Relaxed structures: C2/c SrGa4O7(001) on P212121 Ag2SiO3(001)

1 cell of SrGa4O7(001) on 2 of Ag2SiO3(001), with [1-10] along [110]; the film is strained by +4.0% and −1.2% in the plane and −0.9% along its normal. The learned potential PET-MAD placed the film on the substrate, for up to three pairs of terminations. DFT then relaxed up to 6 Å on each side of the interface, with the rest of the substrate held and the rest of the film rigid, and the same atoms of each slab alone.

The interface (40 Ag, 28 Ga, 109 O, 20 Si and 7 Sr atoms), relaxed in r2SCAN+rVV10:
204
Lattice="4.551 6.9975 0 -4.551 6.9975 0 0 0 57.6" pbc="T T F"
Ag -2.322 3.841 7.245
Ag 2.228 3.841 7.245
O 0.857 5.483 7.23
O 0.857 12.48 7.23
Si 0.276 5.887 8.641
Si 0.276 12.885 8.641
Ag 0.026 2.423 8.701
Ag 0.026 9.421 8.701
O -0.444 7.309 8.853
O 4.107 7.309 8.853
O -0.841 4.683 9.034
O -0.841 11.68 9.034
O 1.866 3.052 9.908
O -3.143 5.716 9.889
O 1.408 5.716 9.889
O 1.866 10.05 9.908
Si -2.054 4.51 10.145
Si 2.497 4.51 10.145
Ag -1.81 7.864 10.524
Ag 2.741 7.864 10.524
O -1.363 4.656 11.612
O -1.363 11.653 11.612
Ag 0.061 2.832 11.708
Ag 0.061 9.829 11.708
Ag -0.04 6.362 12.174
Ag -0.04 13.36 12.174
O -3.171 8.077 12.342
O 1.38 8.077 12.342
Ag -2.722 4.428 13.284
Ag 1.829 4.428 13.284
Si -2.507 7.981 13.823
Si 2.044 7.981 13.823
O -1.375 2.179 13.942
O -1.375 9.176 13.942
O -1.861 6.538 14.092
O 2.69 6.538 14.092
O 0.414 3.958 14.815
O 0.414 10.956 14.815
O -3.651 8.318 14.965
O 0.9 8.318 14.965
Si -0.231 2.515 15.084
Si -0.231 9.513 15.084
Ag -0.446 6.069 15.623
Ag -0.446 13.066 15.623
O -0.928 2.427 16.552
O -0.928 9.425 16.552
Ag -2.374 4.162 16.655
Ag 2.177 4.162 16.655
Ag -2.177 7.661 17.228
Ag 2.374 7.661 17.228
O -3.623 5.926 17.331
O 0.928 5.926 17.331
Ag 0.446 2.57 18.26
Ag 0.446 9.567 18.26
Si 0.231 6.014 18.8
Si 0.231 13.012 18.8
O -0.9 4.819 18.918
O -0.9 11.816 18.918
O -0.414 7.457 19.068
O 4.137 7.457 19.068
O 1.861 3.04 19.791
O 1.861 10.037 19.791
O -3.176 5.678 19.942
O 1.375 5.678 19.942
Si -2.044 4.482 20.06
Si 2.507 4.482 20.06
Ag -1.829 7.926 20.599
Ag 2.722 7.926 20.599
O -1.348 4.57 21.529
O -1.348 11.568 21.529
Ag 0.098 2.836 21.632
Ag 0.098 9.833 21.632
Ag -0.098 6.334 22.204
Ag -0.098 13.332 22.204
O -3.203 8.069 22.307
O 1.348 8.069 22.307
Ag -2.722 4.428 23.237
Ag 1.829 4.428 23.237
Si -2.507 7.981 23.776
Si 2.044 7.981 23.776
O -1.375 2.179 23.894
O -1.375 9.176 23.894
O -1.861 6.538 24.045
O 2.69 6.538 24.045
O 0.414 3.958 24.767
O 0.414 10.956 24.767
O -3.651 8.318 24.918
O 0.9 8.318 24.918
Si -0.231 2.515 25.036
Si -0.231 9.513 25.036
Ag -0.446 6.069 25.575
Ag -0.446 13.066 25.575
O -1.005 2.433 26.467
O -0.895 9.412 26.515
Ag 2.226 4.12 26.597
Ag -2.382 4.269 26.642
Ag 2.325 7.619 27.208
Ag -2.173 7.669 27.219
O 0.898 5.761 27.278
O -3.679 6.012 27.394
Ag 0.361 2.594 28.099
Ag 0.488 9.676 28.224
Si 0.233 5.948 28.744
O -0.259 7.468 28.882
O -0.873 11.795 28.947
Si 0.167 13.071 28.869
O -0.979 4.884 29.035
O 3.96 7.461 29.146
O 1.902 2.945 29.497
O 1.371 5.572 29.896
O 1.776 10.175 29.878
Si 2.501 4.349 29.998
O -3.247 5.819 30.041
Si -2.14 4.602 30.179
Ag 2.162 8.067 30.481
Ag -1.296 8.102 30.594
Ag 0.489 1.792 30.956
O -1.5 11.255 31.491
O -1.545 4.803 31.69
Ag 0.327 6.398 31.932
O -2.148 8.181 32.508
O -0.766 2.073 32.755
O 0.851 8.402 32.877
Ga -0.809 3.833 33.125
Ga 2.544 4.675 33.189
Sr -3.284 6.236 33.337
O 3.285 6.346 33.383
Ga 2.51 7.996 33.51
O 0.755 4.693 33.594
Ga -0.817 8.654 33.655
O -1.061 10.437 34.232
O -1.925 4.322 34.506
O -0.999 7.518 35.098
O 2.446 8.364 35.35
O -3.835 7.269 35.515
Ga 2.209 10.15 35.872
Sr 0.125 5.503 36.059
O 2.695 5.487 36.115
Ga 3.583 7.093 36.143
Ga -1.031 10.847 36.068
Ga -2.306 7.79 36.369
O 0.652 10.63 36.67
O -2.137 9.586 36.937
O -1.099 3.512 37.192
O -1.937 6.635 37.745
O 3.605 7.538 37.968
O 0.817 6.525 38.226
Ga -0.739 2.325 38.543
Ga 2.49 6.283 38.839
Ga -2.079 9.997 38.781
O -1.243 11.633 38.808
Sr 1.376 11.661 38.806
Ga -0.719 6.978 39.098
O 0.8 2.772 39.411
O -0.972 8.756 39.671
O 2.578 9.689 39.878
O -1.062 5.818 40.477
O 2.487 6.753 40.676
O 0.712 12.728 40.94
Ga 2.228 8.529 41.254
Sr 0.132 3.843 41.544
Ga -0.979 9.223 41.508
O -1.799 10.87 41.539
Ga -0.962 12.505 41.567
Ga -2.301 6.183 41.807
O 0.693 8.982 42.126
O -2.095 7.969 42.379
O -1.108 1.875 42.608
O -1.937 5.029 43.188
O 3.605 5.932 43.411
O 0.817 4.918 43.668
Ga 3.812 7.716 43.985
Ga -2.079 8.391 44.223
Sr 1.376 10.055 44.249
Ga 2.49 4.677 44.282
O -1.243 10.026 44.251
Ga -0.718 5.371 44.54
O -3.751 8.164 44.854
O -0.972 7.149 45.113
O 2.578 8.083 45.321
O -1.04 4.252 45.916
O 2.47 5.094 46.113
O 0.776 11.22 46.232
Ga 2.212 6.893 46.712
Ga -0.866 10.85 46.855
Sr 0.014 2.155 47.045
Ga -1.041 7.59 46.954
O -1.785 9.277 47.123
Ga -2.314 4.67 47.215
O 0.614 7.238 47.56
O -2.236 6.461 47.833
O 3.42 7.158 48.045
O -1.685 3.614 48.568
O -0.498 11.092 48.691
O 0.822 3.041 49.225
Ga 3.786 5.882 49.375
Ga -1.928 10.143 49.441
Ga -0.336 4.373 49.554
Ga -2.271 6.867 49.75
Sr 1.018 7.408 49.941
O 2.134 5.296 50.017
O -1.346 8.488 49.952
O -3.909 6.495 50.326
O -0.783 5.878 50.355

The strained slab of C2/c SrGa4O7(001) alone (28 Ga, 49 O and 7 Sr atoms), relaxed in r2SCAN+rVV10:
84
Lattice="4.551 6.9975 0 -4.551 6.9975 0 0 0 30.72" pbc="T T F"
O -2.106 9.383 6.529
O 0.751 8.088 6.589
O -0.712 1.685 6.699
O 3.169 5.963 6.909
Sr -3.409 7.148 7.057
Ga 2.566 4.203 7.161
Ga 2.353 7.611 7.189
Ga -0.525 3.284 7.437
Ga -0.626 8.77 7.505
O 0.827 4.4 7.737
O -1.878 4.076 8.317
O -0.589 10.512 8.255
O -1.232 7.49 8.741
O 2.296 8.18 9.089
O -3.927 7.427 9.368
Ga 2.144 9.987 9.705
Sr 0.08 5.513 9.88
O 2.721 5.457 10
Ga 3.511 7.101 10.002
Ga -0.931 10.861 10.032
Ga -2.332 7.801 10.205
O 0.701 10.46 10.695
O -2.104 9.573 10.787
O -1.07 3.4 10.945
O -1.946 6.635 11.59
O 3.596 7.538 11.812
O 0.808 6.525 12.07
Ga -0.748 2.325 12.387
Ga -2.088 9.998 12.625
Ga 2.481 6.283 12.684
O -1.252 11.633 12.652
Sr 1.367 11.662 12.651
Ga -0.727 6.978 12.942
O 0.791 2.773 13.255
O -0.981 8.756 13.515
O 2.569 9.689 13.722
O -1.071 5.819 14.321
O 2.479 6.753 14.52
O 0.703 12.728 14.785
Ga 2.219 8.529 15.098
Sr 0.123 3.843 15.388
Ga 3.58 5.508 15.412
Ga -0.987 9.223 15.352
O -1.808 10.87 15.384
Ga -2.31 6.183 15.652
O 0.684 8.983 15.97
O -2.104 7.969 16.223
O -1.117 1.876 16.453
O -1.946 5.029 17.032
O 3.596 5.932 17.255
O 0.808 4.918 17.512
Ga 3.803 7.716 17.829
Ga 2.481 4.677 18.126
Ga -2.088 8.391 18.067
O -1.252 10.026 18.095
Sr 1.368 10.055 18.093
Ga -0.727 5.371 18.384
O -3.76 8.164 18.698
O -0.981 7.149 18.957
O 2.569 8.083 19.165
O -1.049 4.252 19.76
O 2.461 5.094 19.957
O 0.767 11.22 20.076
Ga 2.203 6.893 20.557
Ga -0.875 10.85 20.699
Ga -1.05 7.59 20.799
Sr 0.005 2.155 20.89
O -1.794 9.277 20.967
Ga -2.323 4.67 21.059
O 0.605 7.238 21.404
O -2.245 6.461 21.678
O 3.411 7.158 21.889
O -1.694 3.614 22.413
O -0.507 11.092 22.536
O 0.813 3.041 23.069
Ga 3.777 5.882 23.22
Ga -1.937 10.143 23.285
Ga -0.345 4.373 23.399
Ga -2.28 6.867 23.594
Sr 1.009 7.408 23.785
O -1.355 8.488 23.797
O 2.125 5.296 23.861
O -0.792 5.878 24.199
O -3.918 6.495 24.17
